Relaxed structures: Fm-3m MgO(100) on P4/nmm BaZrN2(001)

2 cells of MgO(100) on 1 of BaZrN2(001), with [010] along [100]; the film is strained by −0.5% and −0.5% in the plane and +0.5% along its normal. The learned potential PET-MAD placed the film on the substrate, for up to three pairs of terminations. DFT then relaxed up to 6 Å on each side of the interface, with the rest of the substrate held and the rest of the film rigid, and the same atoms of each slab alone.

The interface (6 Ba, 18 Mg, 12 N, 18 O and 6 Zr atoms), relaxed in r2SCAN+rVV10:
60
Lattice="4.1627 0 0 0 4.1627 0 0 0 56" pbc="T T F"
Ba 0.007 2.078 6.95
N 2.077 4.157 7.299
Zr 2.082 4.161 9.275
N 2.081 2.079 10.011
N 0.002 4.159 10.009
Zr 0 2.081 10.732
N 0 2.081 12.722
Ba 2.081 0 12.904
Ba 0 2.081 15.449
N 2.081 0 15.632
Zr 2.081 0 17.624
N 0 0 18.358
N 2.081 2.081 18.358
Zr 0 2.081 19.092
N 0 2.081 21.083
Ba 2.081 0 21.266
Ba 0 2.081 23.811
N 2.081 0 23.994
Zr 2.081 0.003 25.979
N 4.162 0.003 26.712
N 2.082 2.084 26.712
Zr 0 2.085 27.447
N 4.152 2.093 29.418
Ba 2.095 4.162 29.557
Mg 4.146 2.1 31.742
O 4.14 0.02 32.106
O 2.062 2.104 32.106
Mg 2.058 0.023 32.438
Mg 4.141 0.022 34.345
Mg 2.061 2.104 34.345
O 2.06 0.023 34.373
O 4.142 2.103 34.362
Mg 2.06 0.023 36.48
O 4.141 0.023 36.463
O 2.06 2.104 36.463
Mg 4.141 2.104 36.454
O 2.06 0.024 38.571
Mg 4.141 0.024 38.571
Mg 2.06 2.105 38.571
O 4.141 2.105 38.571
Mg 2.06 0.024 40.675
O 4.141 0.024 40.675
O 2.06 2.105 40.675
Mg 4.141 2.105 40.675
O 2.06 0.024 42.778
Mg 4.141 0.024 42.778
Mg 2.06 2.105 42.778
O 4.141 2.105 42.778
Mg 2.058 0.022 44.884
O 4.14 0.022 44.866
O 2.058 2.103 44.866
Mg 4.14 2.103 44.884
O 2.058 0.021 46.965
Mg 4.14 0.021 46.984
Mg 2.058 2.103 46.984
O 4.139 2.103 46.965
Mg 2.059 0.02 49.078
O 4.14 0.021 49.093
O 2.059 2.102 49.093
Mg 4.14 2.101 49.078

The strained slab of Fm-3m MgO(100) alone (18 Mg and 18 O atoms), relaxed in r2SCAN+rVV10:
36
Lattice="4.1627 0 0 0 4.1627 0 0 0 30.24" pbc="T T F"
Mg 2.06 0.031 6.711
O 4.141 0.031 6.671
O 2.06 2.112 6.671
Mg 4.141 2.112 6.711
O 2.06 0.031 8.805
Mg 4.141 0.031 8.798
Mg 2.06 2.112 8.798
O 4.141 2.112 8.805
Mg 2.06 0.031 10.91
O 4.141 0.031 10.909
O 2.06 2.112 10.909
Mg 4.141 2.112 10.91
O 2.06 0.031 13.017
Mg 4.141 0.031 13.017
Mg 2.06 2.112 13.017
O 4.141 2.112 13.017
Mg 2.06 0.031 15.12
O 4.141 0.031 15.12
O 2.06 2.112 15.12
Mg 4.141 2.112 15.12
O 2.06 0.031 17.224
Mg 4.141 0.031 17.224
Mg 2.06 2.112 17.224
O 4.141 2.112 17.224
Mg 2.059 0.03 19.33
O 4.14 0.03 19.312
O 2.059 2.111 19.312
Mg 4.14 2.111 19.33
O 2.058 0.029 21.41
Mg 4.14 0.029 21.429
Mg 2.059 2.11 21.429
O 4.14 2.11 21.41
Mg 2.059 0.028 23.523
O 4.141 0.028 23.538
O 2.059 2.109 23.538
Mg 4.141 2.109 23.523
